Relaxed point defects in SbMg8Cu3O12 (P-31m)

Each is one defect in a periodic cell, named by the atoms that it adds and removes. Nearby atoms may have rearranged, and its site needn't be the most stable one. Unless it was free, the lattice is the bulk crystal's, which may come from another functional.

One Sb vacancy (Cu9Mg24O36Sb2, charge -5), loosely relaxed in r2SCAN:
71
Lattice="8.2917 4.7872 0 0 9.5744 0 0 0 10.8345" pbc="T T T"
Mg 5.64 6.323 -0.001
Sb 2.764 4.787 0.086
O 4.667 8.09 0.914
O 7.248 9.584 0.916
O 4.672 11.069 0.916
O 7.185 6.715 1.133
O 2.214 9.58 1.131
O 7.194 12.463 1.129
O 1.923 3.331 1.162
O 4.448 4.789 1.16
O 1.922 6.245 1.16
Mg 4.607 7.972 2.81
Mg 7.372 9.566 2.813
Mg 4.603 11.166 2.814
Mg 7.364 6.39 2.92
Mg 1.856 9.571 2.92
Mg 7.363 12.75 2.923
Mg 1.849 3.199 3.044
Mg 4.595 4.783 3.043
Mg 1.848 6.37 3.043
O 5.527 9.569 3.463
O 5.499 6.401 3.598
O 2.799 7.961 3.597
O 8.287 8.01 3.599
O 0 9.57 3.593
O 8.285 11.128 3.597
O 2.797 11.179 3.598
O 5.497 12.737 3.597
O 2.764 4.785 3.717
Cu 5.526 9.571 5.288
Cu 2.837 1.638 5.416
Cu 5.445 3.143 5.415
Cu 0 3.275 5.417
Cu 5.449 6.425 5.416
Cu 2.842 7.933 5.415
Cu 8.289 11.075 5.415
Cu 8.291 14.359 5.416
Cu 2.763 4.786 5.54
O 5.524 9.572 7.111
O 2.787 1.616 7.233
O 0.002 3.224 7.233
O 5.488 3.176 7.233
O 8.287 4.784 7.238
O 0.002 6.343 7.232
O 5.488 6.396 7.235
O 2.791 7.954 7.233
O 2.76 4.785 7.365
Mg 6.44 7.988 7.786
Mg 3.694 9.573 7.787
Mg 6.439 11.157 7.787
Mg 0.923 1.603 7.91
Mg 6.431 4.784 7.909
Mg 0.924 7.964 7.908
Mg 3.68 3.187 8.018
Mg 0.916 4.784 8.018
Mg 3.681 6.381 8.019
O 1.102 1.912 9.7
O 6.084 4.793 9.7
O 1.109 7.659 9.698
O 6.377 8.123 9.668
O 3.844 9.584 9.669
O 6.37 11.039 9.671
O 3.625 3.299 9.914
O 1.044 4.788 9.915
O 3.625 6.279 9.916
Sb 5.529 9.577 10.738
Mg 2.652 1.537 10.832
Mg 0.003 3.068 10.831
Mg 5.642 3.26 10.831
Mg 0 6.517 10.832
Mg 2.653 8.047 10.832

One Sb vacancy (Cu9Mg24O36Sb2, charge -4, atomic moments summing to 0.8 μB), loosely relaxed in r2SCAN:
71
Lattice="8.2917 4.7872 0 0 9.5744 0 0 0 10.8345" pbc="T T T"
Mg 5.623 6.333 0.002
Mg 8.285 7.882 0.014
Mg 2.681 11.12 0.01
Sb 2.764 4.789 0.07
O 4.665 8.093 0.931
O 7.251 9.596 0.939
O 4.678 11.077 0.941
O 1.921 3.325 1.141
O 4.451 4.78 1.137
O 1.915 6.246 1.136
O 7.192 6.7 1.128
O 2.19 9.58 1.12
O 7.213 12.495 1.097
Mg 4.61 7.972 2.838
Mg 7.371 9.562 2.847
Mg 7.365 6.392 2.935
Mg 1.856 9.572 2.934
Mg 4.604 11.163 2.85
Mg 7.369 12.759 2.927
Mg 1.85 3.198 3.035
Mg 4.596 4.782 3.03
Mg 1.849 6.369 3.03
O 5.528 9.567 3.484
O 0 3.216 3.602
O 5.503 6.396 3.595
O 2.795 7.963 3.589
O 0.002 9.572 3.588
O 8.284 11.138 3.582
O 2.792 11.177 3.598
O 5.51 12.741 3.585
O 2.765 4.784 3.693
Cu 5.526 9.571 5.31
Cu 2.82 1.632 5.422
Cu 0.005 3.259 5.424
Cu 5.459 6.418 5.418
Cu 2.831 7.941 5.413
Cu 8.285 11.096 5.408
Cu 5.467 12.727 5.41
Cu 8.29 14.36 5.418
Cu 2.764 4.787 5.516
O 5.523 9.573 7.133
O 2.777 1.615 7.247
O 0.004 3.216 7.249
O 5.494 3.179 7.233
O 8.286 4.784 7.247
O 5.494 6.395 7.241
O 2.786 7.961 7.236
O 8.29 11.137 7.23
O 2.76 4.788 7.341
Mg 6.439 7.99 7.799
Mg 3.694 9.574 7.798
Mg 6.438 11.159 7.795
Mg 0.918 1.596 7.907
Mg 6.431 4.785 7.896
Mg 0.924 7.963 7.894
Mg 3.682 3.194 7.981
Mg 0.918 4.791 7.984
Mg 3.678 6.383 7.989
O 1.081 1.874 9.733
O 6.105 4.789 9.712
O 1.1 7.671 9.705
O 6.38 8.121 9.692
O 3.84 9.589 9.691
O 6.371 11.045 9.689
O 3.612 3.288 9.889
O 1.042 4.769 9.891
O 3.629 6.278 9.896
Mg 5.614 3.248 10.82
Mg 0.005 6.486 10.817
Mg 2.67 8.034 10.829
Sb 5.529 9.58 10.753

One interstitial O atom (Cu9Mg24O37Sb3, charge -2), loosely relaxed in r2SCAN:
73
Lattice="8.2917 4.7872 0 0 9.5744 0 0 0 10.8345" pbc="T T T"
Sb 2.766 4.785 0.002
Mg 5.538 6.377 0.008
Mg 2.756 7.996 0.002
Sb 0.016 9.572 0.008
Mg 5.539 12.769 0.007
O 1.873 3.291 0.993
O 1.875 6.279 0.995
O 7.424 6.321 0.991
O 4.692 8.074 0.987
O 7.272 9.573 0.978
O 4.693 11.075 0.985
O 7.422 12.826 0.993
O 4.486 4.788 1.053
O 1.719 9.577 1.053
Mg 7.369 9.574 2.942
Mg 4.621 11.168 2.949
Mg 1.847 3.204 2.957
Mg 4.597 4.788 3.014
Mg 1.846 6.373 2.96
Mg 7.367 6.383 2.954
Mg 4.615 7.984 2.953
Mg 7.366 12.764 2.955
Mg 1.831 9.582 3.443
O 2.824 1.689 3.497
O 8.173 4.785 3.532
O 5.531 6.394 3.532
O 2.814 7.893 3.499
O 8.288 7.987 3.526
O 5.542 9.575 3.537
O 8.288 11.161 3.529
O 5.53 12.758 3.53
O 2.75 4.788 3.557
Cu 2.869 1.753 5.441
Cu -0.001 3.186 5.389
Cu 5.498 3.226 5.411
Cu 2.804 4.768 5.412
Cu 8.108 4.777 5.437
Cu 0.006 6.385 5.391
Cu 5.525 6.353 5.411
Cu 2.838 7.852 5.441
Cu 5.528 9.568 5.379
O 1.845 9.598 5.45
O 0.009 3.182 7.248
O 0.006 6.377 7.25
O 5.529 9.57 7.219
O 5.525 3.197 7.294
O 2.779 4.785 7.268
O 8.181 4.774 7.338
O 5.527 6.376 7.291
O 2.818 1.676 7.379
O 2.806 7.896 7.378
Mg 0.943 1.532 7.743
Mg 0.943 4.78 7.813
Mg 0.935 8.019 7.764
Mg 6.449 7.977 7.807
Mg 3.654 9.571 7.756
Mg 6.444 11.166 7.803
Mg 3.705 3.228 7.885
Mg 6.41 4.785 7.9
Mg 3.703 6.345 7.879
O 0.87 1.489 9.778
O 3.663 3.302 9.842
O 1.045 4.787 9.776
O 3.661 6.271 9.839
O 0.871 8.076 9.788
O 6.41 8.075 9.771
O 3.802 9.571 9.781
O 6.412 11.071 9.766
O 6.531 4.786 9.856
Mg 0.01 3.181 10.78
Mg 0.008 6.39 10.784
Sb 5.535 9.576 10.784
Mg 2.757 11.151 10.832

One interstitial Mg atom (Cu9Mg25O36Sb3, charge +1, atomic moments summing to 0.7 μB), loosely relaxed in r2SCAN:
73
Lattice="8.2917 4.7872 0 0 9.5744 0 0 0 10.8345" pbc="T T T"
Mg 0.014 3.195 0.023
Mg 0.017 6.373 0.01
Sb 0.013 9.567 0
O 1.912 3.284 1.02
O 4.52 4.779 0.998
O 1.913 6.285 1.015
O 4.674 8.069 0.99
O 1.776 9.559 0.973
O 7.277 9.567 1.022
O 4.676 11.068 0.979
O 7.451 6.255 1.061
O 7.458 12.875 1.059
Mg 4.709 7.973 2.93
Mg 1.993 9.554 2.862
Mg 4.713 11.155 2.91
Mg 1.908 3.201 2.959
Mg 4.67 4.777 2.952
Mg 1.911 6.35 2.962
Mg 7.478 6.354 3.02
Mg 7.427 9.573 2.971
Mg 7.487 12.793 3.02
O 2.861 7.949 3.527
O 2.864 11.171 3.514
O 0.072 3.193 3.572
O 2.842 4.773 3.587
O 0.073 6.375 3.568
O 5.599 6.377 3.553
O 5.588 9.567 3.569
O 5.598 12.748 3.55
O 0.235 9.587 3.774
Cu 3.094 1.89 5.344
Cu 7.167 4.713 5.314
Cu 0.025 3.203 5.418
Cu 2.807 4.75 5.414
Cu 0.001 6.382 5.413
Cu 5.484 6.418 5.417
Cu 2.918 7.837 5.366
Cu 5.526 9.583 5.394
Cu 5.446 12.679 5.417
Mg 1.253 9.827 5.569
O 0.045 0.03 7.126
O 2.658 1.553 7.16
O 2.732 4.775 7.24
O 2.711 7.987 7.203
O 5.489 9.58 7.222
O 5.457 3.152 7.287
O 5.48 6.406 7.28
O 8.257 8.002 7.266
O 8.259 11.176 7.26
Mg 6.422 4.779 7.828
Mg 3.667 9.57 7.837
Mg 0.843 1.651 7.943
Mg 3.615 3.173 7.865
Mg 0.898 4.802 7.859
Mg 3.639 6.37 7.856
Mg 0.869 7.969 7.876
Mg 6.411 8 7.851
Mg 6.42 11.15 7.857
O 0.878 1.514 9.842
O 3.626 3.27 9.8
O 1.039 4.782 9.805
O 6.59 4.781 9.782
O 3.635 6.285 9.796
O 0.87 8.067 9.804
O 6.425 8.06 9.803
O 3.812 9.571 9.773
O 6.429 11.074 9.805
Sb 2.772 4.783 10.825
Mg 5.545 6.376 10.821
Mg 2.787 7.963 10.807
Sb 5.552 9.566 10.81
Mg 2.787 11.171 10.825
Mg 5.545 12.759 10.818

One interstitial Sb atom (Cu9Mg24O36Sb4, charge +5), loosely relaxed in r2SCAN:
73
Lattice="8.2917 4.7872 0 0 9.5744 0 0 0 10.8345" pbc="T T T"
Mg 0.016 6.392 0.01
O 1.909 3.25 0.958
O 4.51 4.777 0.989
O 1.918 6.31 0.976
O 7.482 6.28 1.021
O 4.513 8.197 1.037
O 1.98 9.542 0.976
O 7.191 9.578 0.963
O 7.464 12.887 1.01
O 4.473 10.871 1.169
Sb 3.479 9.418 2.151
Mg 1.823 3.119 2.882
Mg 4.632 4.928 2.912
Mg 1.822 6.319 2.905
Mg 7.284 9.513 2.905
Mg 7.533 12.865 2.947
Mg 7.422 6.367 2.977
Mg 4.828 11.515 3.036
O 0.007 3.208 3.537
O 2.789 4.711 3.516
O 2.838 8.113 3.496
O 5.265 9.603 3.485
O 2.897 10.97 3.462
O 8.236 11.134 3.511
O 5.703 3.448 3.601
O 0.063 0.048 3.722
O 5.611 6.378 3.687
Mg 4.637 7.86 4.309
Mg 1.786 9.486 4.501
Cu 2.777 4.67 5.333
Cu 3.134 1.844 5.376
Cu 0.04 3.236 5.373
Cu 5.595 3.307 5.433
Cu 5.515 9.977 5.372
Cu 8.202 11.125 5.351
Cu 7.908 4.8 5.519
Cu 5.707 6.071 5.519
Cu 2.198 6.924 5.741
O 2.786 1.645 7.172
O 0.024 3.225 7.208
O 2.771 4.836 7.153
O 0.007 6.415 7.195
O 2.755 8.008 7.166
O 5.565 9.633 7.163
O 5.527 3.216 7.256
O 8.243 4.816 7.298
O 5.551 6.38 7.304
Mg 3.71 9.601 7.746
Mg 0.919 1.62 7.798
Mg 3.684 3.25 7.838
Mg 0.934 4.809 7.827
Mg 6.474 8.005 7.778
Mg 6.432 4.796 7.927
Mg 3.722 6.395 7.859
Mg 0.89 8.032 7.852
Mg 6.464 11.214 7.857
O 3.839 9.603 9.716
O 0.891 1.457 9.782
O 3.671 3.294 9.78
O 1.032 4.8 9.785
O 6.553 4.814 9.827
O 3.658 6.275 9.786
O 6.364 8.021 9.775
O 0.859 8.101 9.799
O 6.334 11.167 9.83
Mg 2.733 1.679 10.611
Mg 2.717 7.882 10.569
Mg 5.555 3.32 10.735
Sb 5.579 9.564 10.663
Mg 0.026 3.184 10.803
Sb 2.763 4.777 10.813
Sb 8.269 4.8 10.795
Mg 5.536 6.335 10.796

One interstitial Sb atom (Cu9Mg24O36Sb4, charge +3), loosely relaxed in r2SCAN:
73
Lattice="8.2917 4.7872 0 0 9.5744 0 0 0 10.8345" pbc="T T T"
Mg 8.286 7.966 0.021
O 1.759 9.524 0.946
O 1.902 3.261 1.008
O 4.502 4.753 1.009
O 7.422 6.244 1.019
O 1.902 6.26 1.006
O 4.663 8.045 1.012
O 7.266 9.538 1.034
O 4.657 11.045 1.015
O 7.433 12.835 1.027
Mg 1.902 9.454 2.799
Mg 1.852 3.169 2.914
Mg 4.628 4.734 2.942
Mg 1.87 6.305 2.945
Mg 7.388 6.34 2.93
Mg 4.659 7.92 2.945
Mg 4.656 11.09 2.933
Mg 7.414 12.698 2.945
Mg 7.384 9.524 2.974
O 0.032 3.122 3.586
O 2.798 4.72 3.604
O 0.034 6.328 3.577
O 5.561 6.314 3.588
O 2.802 7.913 3.562
O 0.069 9.538 3.612
O 5.545 9.513 3.596
O 2.757 11.1 3.581
O 5.559 12.705 3.593
Cu 3.331 2.403 5.292
Cu 0.052 3.093 5.416
Cu 7.471 4.72 5.355
Cu 2.794 4.8 5.415
Cu 5.534 6.358 5.417
Cu 2.813 7.951 5.398
Cu 5.528 9.58 5.408
Cu 8.272 11.157 5.405
Cu 5.604 12.713 5.425
Sb 1.549 10.262 5.49
O 0.043 0.091 7.169
O 2.69 1.603 7.183
O 2.761 4.807 7.226
O 5.524 6.403 7.246
O 2.751 8.019 7.236
O 8.278 8.013 7.241
O 5.512 9.61 7.222
O 8.281 11.204 7.233
O 5.541 3.2 7.253
Mg 3.689 3.235 7.89
Mg 0.918 4.831 7.859
Mg 6.436 4.817 7.895
Mg 3.679 6.397 7.87
Mg 0.896 7.989 7.87
Mg 6.421 8.021 7.858
Mg 3.714 9.593 7.892
Mg 6.455 11.165 7.885
Mg 0.86 1.721 8.036
O 3.627 3.246 9.8
O 1.039 4.752 9.793
O 6.568 4.76 9.801
O 3.635 6.262 9.794
O 6.402 8.048 9.8
O 0.845 8.052 9.783
O 3.805 9.554 9.802
O 6.403 11.051 9.816
O 0.868 1.497 9.878
Sb 2.77 4.76 10.822
Mg 0.001 6.347 10.829
Mg 5.527 6.357 10.827
Mg 2.776 7.941 10.798
Sb 5.541 9.546 10.831
Mg 2.78 11.146 10.831
Mg 5.527 12.731 10.829
Sb 8.285 14.322 10.83

O in place of one Cu atom (Cu8Mg24O37Sb3, charge +1), loosely relaxed in r2SCAN:
72
Lattice="8.2917 4.7872 0 0 9.5744 0 0 0 10.8345" pbc="T T T"
Sb 0.005 0.003 0.018
Mg 0.001 6.384 0.006
Mg 5.522 6.389 0.008
Mg 2.76 7.975 0.008
Sb 5.522 9.569 0.017
O 1.904 3.272 0.991
O 4.494 4.789 1.023
O 1.904 6.292 1.028
O 1.737 9.564 1.048
O 4.663 11.082 1.034
O 7.416 12.867 1.039
O 7.449 6.303 1.068
O 4.647 8.074 1.053
O 7.259 9.566 1.053
Mg 1.987 3.179 2.91
Mg 4.65 4.821 2.964
Mg 1.867 6.391 2.96
Mg 7.438 6.405 3.024
Mg 4.638 7.995 2.993
Mg 1.867 9.561 2.979
Mg 7.389 9.653 2.993
Mg 4.654 11.164 2.973
Mg 7.39 12.816 2.975
O 2.806 4.802 3.545
O 5.543 3.208 3.584
O 0.147 3.291 3.561
O 0.027 6.443 3.587
O 5.589 6.407 3.595
O 2.794 7.971 3.594
O 0.038 9.595 3.623
O 5.568 9.58 3.622
O 2.814 11.142 3.576
O 0.687 3.549 4.954
Cu 2.47 4.63 5.341
Cu 5.506 6.355 5.429
Cu 2.737 7.979 5.431
Cu 5.464 9.61 5.441
Cu 2.795 11.094 5.418
Cu 8.265 11.279 5.43
Cu 5.536 12.755 5.426
Cu 8.291 14.253 5.442
O 2.659 4.733 7.168
O 5.482 3.181 7.265
O 5.456 6.343 7.256
O 2.721 7.944 7.268
O 5.471 9.56 7.253
O 2.734 11.12 7.251
O 8.245 11.173 7.264
O 8.257 14.315 7.255
O 8.226 7.937 7.464
Mg 0.868 1.576 7.849
Mg 3.619 3.173 7.841
Mg 3.606 6.312 7.833
Mg 0.832 4.743 7.861
Mg 6.425 4.777 7.884
Mg 0.885 7.958 7.902
Mg 6.399 7.953 7.866
Mg 3.648 9.535 7.893
Mg 6.402 11.144 7.876
O 0.883 1.468 9.822
O 3.634 3.297 9.79
O 1.03 4.819 9.816
O 6.557 4.803 9.835
O 3.624 6.282 9.789
O 0.862 8.065 9.839
O 6.355 8.065 9.838
O 3.783 9.571 9.833
O 6.393 11.068 9.826
Mg 0 3.189 10.773
Mg 5.526 3.194 10.831
Sb 2.761 4.794 10.823
Mg 2.762 11.162 10.822

O in place of one Cu atom (Cu8Mg24O37Sb3, charge -1), loosely relaxed in r2SCAN:
72
Lattice="8.2917 4.7872 0 0 9.5744 0 0 0 10.8345" pbc="T T T"
Mg 2.763 1.6 0.018
Sb 2.782 4.792 0.032
Mg 5.536 6.38 0.025
Mg 2.765 7.976 0.048
Sb 5.521 9.587 0.02
Mg 8.29 11.168 0.014
Sb 8.288 14.344 0.032
Mg 0.002 3.189 0.051
O 1.995 3.273 1.039
O 4.527 4.79 1.03
O 7.373 6.208 1.05
O 7.226 9.666 1.032
O 4.645 11.095 1.024
O 7.416 12.83 1.029
O 1.917 6.293 1.067
O 4.648 8.091 1.063
O 1.732 9.551 1.065
O 8.289 8.015 2.759
Mg 4.611 4.794 2.98
Mg 1.851 6.369 3.016
Mg 4.613 7.987 3.012
Mg 1.838 9.566 3.014
Mg 7.335 9.619 3.041
Mg 4.601 11.172 2.975
Mg 7.376 12.772 2.979
Mg 1.871 3.2 3.06
Mg 7.383 6.371 3.082
O 2.791 4.797 3.616
O 0.007 6.403 3.596
O 5.519 6.383 3.595
O 2.768 7.972 3.598
O 0.007 9.548 3.615
O 5.502 9.59 3.609
O 2.774 11.153 3.59
O 5.53 12.766 3.557
O 0.015 3.122 4.318
Cu 2.848 4.854 5.45
Cu 5.438 6.359 5.449
Cu 0.019 6.476 5.45
Cu 0.032 9.473 5.449
Cu 5.438 9.601 5.442
Cu 2.824 11.11 5.444
Cu 5.529 12.765 5.416
Cu 2.765 7.971 5.456
O 2.769 4.808 7.28
O 0.009 6.391 7.299
O 5.516 6.383 7.299
O 2.764 7.976 7.313
O 0.018 9.558 7.279
O 5.508 9.564 7.272
O 2.769 11.158 7.294
O 5.528 12.765 7.269
O 0.002 3.188 7.471
Mg 3.673 3.201 7.845
Mg 6.466 4.79 7.847
Mg 6.446 11.151 7.84
Mg 0.902 1.613 7.871
Mg 0.914 4.757 7.87
Mg 3.684 6.382 7.896
Mg 0.924 7.977 7.895
Mg 6.478 7.983 7.869
Mg 3.687 9.571 7.888
O 3.651 3.31 9.799
O 6.57 4.76 9.802
O 3.641 6.305 9.847
O 0.879 8.059 9.847
O 3.777 9.571 9.843
O 6.364 11.083 9.791
O 0.883 1.474 9.864
O 1.049 4.813 9.863
O 6.364 8.067 9.862
Mg 5.529 12.764 10.82

O in place of one Cu atom (Cu8Mg24O37Sb3, charge -3), loosely relaxed in r2SCAN:
72
Lattice="8.2917 4.7872 0 0 9.5744 0 0 0 10.8345" pbc="T T T"
Sb 2.832 4.788 0.045
Sb 5.498 9.632 0.047
Sb 8.26 14.302 0.045
Mg 2.753 1.603 0.055
Mg 5.544 6.386 0.059
Mg 2.766 7.975 0.054
Mg 8.29 11.155 0.059
Mg 0.003 3.189 0.166
O 4.584 4.837 1.002
O 4.571 11.123 1
O 7.429 12.759 1.004
O 2.289 3.268 1.087
O 7.218 5.956 1.09
O 1.963 6.309 1.072
O 4.611 8.117 1.072
O 1.724 9.506 1.071
O 7.078 9.927 1.094
O 0 3.193 2.062
Mg 4.629 4.808 2.957
Mg 1.852 6.354 3.015
Mg 4.634 7.998 3.015
Mg 1.822 9.585 3.013
Mg 4.589 11.177 2.955
Mg 7.384 12.745 2.957
Mg 1.61 3.211 3.141
Mg 7.48 9.363 3.15
Mg 7.51 6.582 3.15
O 5.533 12.768 3.524
O 2.749 1.602 3.589
O 2.791 4.778 3.598
O 0.011 6.364 3.595
O 5.549 6.4 3.596
O 2.769 7.978 3.583
O 5.53 9.598 3.602
O 8.28 14.35 3.6
O 0.012 3.194 4.481
Cu 5.53 3.192 5.368
Cu 2.781 4.837 5.427
Cu 0.041 6.397 5.442
Cu 5.495 6.407 5.443
Cu 2.763 7.975 5.438
Cu 0.043 9.533 5.428
Cu 5.481 9.56 5.428
Cu 2.753 11.137 5.435
O 5.527 12.763 7.213
O 2.747 4.817 7.268
O 0.013 6.378 7.306
O 5.522 6.392 7.307
O 2.763 7.976 7.302
O 5.506 9.542 7.269
O 0.036 9.567 7.269
O 2.754 11.159 7.3
O 8.29 7.975 7.709
Mg 3.673 3.21 7.805
Mg 6.473 4.782 7.807
Mg 6.435 11.146 7.805
Mg 0.903 1.605 7.939
Mg 0.918 4.762 7.94
Mg 3.685 6.378 7.885
Mg 0.919 7.975 7.887
Mg 6.467 7.984 7.943
Mg 3.684 9.574 7.883
O 3.696 3.361 9.729
O 6.592 4.695 9.73
O 6.3 11.092 9.728
O 3.649 6.324 9.831
O 0.893 8.04 9.834
O 3.758 9.565 9.833
O 0.875 1.468 9.938
O 1.054 4.809 9.938
O 6.366 8.08 9.941
Mg 5.53 12.763 10.792

O in place of one Cu atom (Cu8Mg24O37Sb3, charge -2, atomic moments summing to 0.9 μB), loosely relaxed in r2SCAN:
72
Lattice="8.2917 4.7872 0 0 9.5744 0 0 0 10.8345" pbc="T T T"
Mg 2.763 1.605 0.03
Sb 2.811 4.788 0.027
Mg 5.539 6.378 0.032
Mg 2.767 7.976 0.05
Sb 5.506 9.612 0.025
Mg 8.285 11.163 0.033
Sb 8.273 14.322 0.028
Mg 0.002 3.188 0.295
O 4.559 4.819 1.011
O 4.604 11.111 1.008
O 7.425 12.792 1.011
O 2.181 3.268 1.06
O 7.272 6.054 1.061
O 1.943 6.299 1.068
O 4.631 8.105 1.069
O 1.725 9.529 1.067
O 7.136 9.826 1.061
O 0.002 3.192 2.292
Mg 4.619 4.8 2.963
Mg 1.848 6.363 3.011
Mg 4.625 7.991 3.011
Mg 1.827 9.581 3.01
Mg 4.595 11.174 2.961
Mg 7.379 12.751 2.963
Mg 1.728 3.207 3.112
Mg 7.445 6.477 3.113
Mg 7.419 9.466 3.114
O 5.531 12.767 3.539
O 2.76 1.594 3.603
O 2.788 4.788 3.613
O 0.008 6.377 3.608
O 5.534 6.391 3.607
O 2.766 7.978 3.583
O 5.518 9.593 3.611
O 8.286 14.341 3.612
O 0.003 3.19 4.409
Cu 2.82 4.863 5.442
Cu 2.765 7.976 5.437
Cu 0.042 9.488 5.441
Cu 5.444 9.583 5.439
Cu 2.801 11.112 5.45
Cu 5.53 12.766 5.387
Cu 0.034 6.446 5.456
Cu 5.456 6.38 5.454
O 5.529 12.764 7.231
O 2.753 4.816 7.275
O 0.014 6.381 7.31
O 5.522 6.391 7.308
O 2.764 7.977 7.296
O 5.509 9.548 7.272
O 0.032 9.566 7.274
O 2.759 11.158 7.304
O 0.001 3.19 7.5
Mg 3.675 3.208 7.819
Mg 6.472 4.784 7.82
Mg 6.438 11.149 7.819
Mg 0.898 1.619 7.921
Mg 0.912 4.751 7.925
Mg 3.684 6.383 7.889
Mg 0.925 7.976 7.89
Mg 6.485 7.985 7.924
Mg 3.685 9.57 7.886
O 3.682 3.336 9.752
O 6.579 4.717 9.753
O 3.645 6.318 9.834
O 0.89 8.048 9.836
O 3.764 9.566 9.833
O 6.328 11.093 9.752
O 0.87 1.486 9.913
O 1.043 4.795 9.916
O 6.383 8.077 9.915
Mg 5.529 12.764 10.801

O in place of one Mg atom (Cu9Mg23O37Sb3, charge -2), loosely relaxed in r2SCAN:
72
Lattice="8.2917 4.7872 0 0 9.5744 0 0 0 10.8345" pbc="T T T"
Mg 2.742 7.942 0.003
O 4.604 11.087 0.93
O 7.432 12.715 0.94
O 4.572 4.809 0.953
O 4.587 8.127 1.034
O 2.242 3.259 1.079
O 7.269 5.926 1.074
O 1.947 6.276 1.054
O 1.71 9.48 1.054
O 7.057 9.891 1.065
O 7.623 8.558 1.456
Mg 1.88 3.228 2.945
Mg 4.66 4.821 2.889
Mg 7.421 6.474 2.889
Mg 4.627 11.182 2.871
Mg 7.4 12.781 2.882
Mg 1.879 6.387 2.974
Mg 4.638 8.022 2.958
Mg 1.841 9.582 2.976
Mg 7.428 9.507 3.13
O 5.565 6.426 3.539
O 2.799 11.17 3.532
O 5.552 12.775 3.487
O 2.83 4.814 3.57
O 8.287 4.805 3.554
O 0.03 6.398 3.568
O 2.79 7.992 3.573
O 5.537 9.615 3.585
O 0.126 3.128 3.774
Cu 5.536 12.76 5.335
Cu 2.825 4.827 5.392
Cu 0.03 6.429 5.411
Cu 5.532 6.391 5.382
Cu 2.78 7.969 5.416
Cu 0.009 9.565 5.374
Cu 5.466 9.607 5.404
Cu 2.776 11.166 5.375
Cu 0.094 3.102 5.565
O 2.752 1.599 7.221
O 2.782 4.805 7.214
O 5.538 6.373 7.228
O 0.019 9.546 7.2
O 5.498 9.567 7.225
O 5.528 12.752 7.181
O 0.003 6.37 7.252
O 2.767 7.959 7.263
O 0.007 3.179 7.385
Mg 3.685 3.199 7.793
Mg 6.468 4.766 7.786
Mg 3.658 9.576 7.836
Mg 6.438 11.154 7.797
Mg 0.918 1.554 7.891
Mg 0.956 4.785 7.882
Mg 3.705 6.375 7.885
Mg 0.924 7.966 7.865
Mg 6.432 7.983 7.864
O 3.664 3.309 9.715
O 6.585 4.688 9.705
O 6.115 8.071 9.736
O 6.343 11.038 9.722
O 0.97 1.248 9.754
O 1.167 4.969 9.758
O 3.678 6.307 9.815
O 0.885 7.983 9.796
O 3.677 9.59 9.77
Sb 5.407 9.567 10.744
Mg 2.679 1.614 10.813
Sb 2.8 4.773 10.82
Mg 0.049 6.33 10.77
Mg 5.593 6.392 10.82
Mg 5.526 12.756 10.765
Sb 8.286 14.287 10.806

O in place of one Mg atom (Cu9Mg23O37Sb3, charge -4), loosely relaxed in r2SCAN:
72
Lattice="8.2917 4.7872 0 0 9.5744 0 0 0 10.8345" pbc="T T T"
Mg 2.684 1.61 0.004
Mg 0.017 6.301 0.005
Mg 5.588 6.443 0.006
Mg 2.764 7.977 0.004
O 4.615 4.883 0.906
O 4.518 11.126 0.897
O 7.451 12.72 0.905
O 2.497 3.285 1.08
O 7.142 5.782 1.074
O 1.995 6.31 1.057
O 4.591 8.143 1.061
O 1.71 9.482 1.056
O 6.948 10.104 1.097
O 0.002 3.21 1.824
Mg 1.645 3.217 2.832
Mg 4.623 4.806 2.842
Mg 7.499 6.553 2.829
Mg 7.452 9.395 2.841
Mg 4.592 11.176 2.832
Mg 7.379 12.75 2.839
Mg 1.851 6.359 2.972
Mg 4.625 7.997 2.976
Mg 1.821 9.583 2.972
O 5.53 3.193 3.44
O 2.746 1.616 3.513
O 2.783 4.769 3.539
O 8.27 4.785 3.536
O 5.564 6.397 3.517
O 5.535 9.6 3.542
O 8.289 11.142 3.52
O 2.764 7.978 3.577
O 0.009 3.18 4.145
Cu 5.527 3.19 5.279
Cu 2.736 1.607 5.353
Cu 2.764 4.806 5.356
Cu 0.006 6.359 5.36
Cu 5.559 6.406 5.358
Cu 2.76 7.977 5.419
Cu 0.011 9.567 5.354
Cu 5.503 9.57 5.357
Cu 8.29 7.974 5.855
O 5.523 3.188 7.12
O 2.75 1.598 7.215
O 2.758 4.827 7.188
O 5.527 6.387 7.22
O 0.027 9.552 7.187
O 5.487 9.554 7.19
O 8.29 11.165 7.22
O 2.758 7.978 7.269
Mg 3.68 3.217 7.734
Mg 6.465 4.771 7.738
O 8.285 7.982 7.667
Mg 6.423 11.155 7.74
Mg 0.925 1.547 7.919
Mg 0.953 4.823 7.927
Mg 3.694 6.383 7.867
Mg 0.909 7.966 7.869
Mg 6.394 7.993 7.926
Mg 3.669 9.588 7.865
O 3.706 3.397 9.629
O 6.619 4.669 9.634
O 6.279 11.078 9.637
O 0.993 1.239 9.775
O 1.193 5.016 9.785
O 3.688 6.359 9.79
O 0.9 7.987 9.791
O 6.122 8.097 9.787
O 3.709 9.583 9.788
Mg 5.527 12.764 10.728
Sb 2.845 4.806 10.811
Sb 5.47 9.628 10.814
Sb 8.278 14.283 10.808
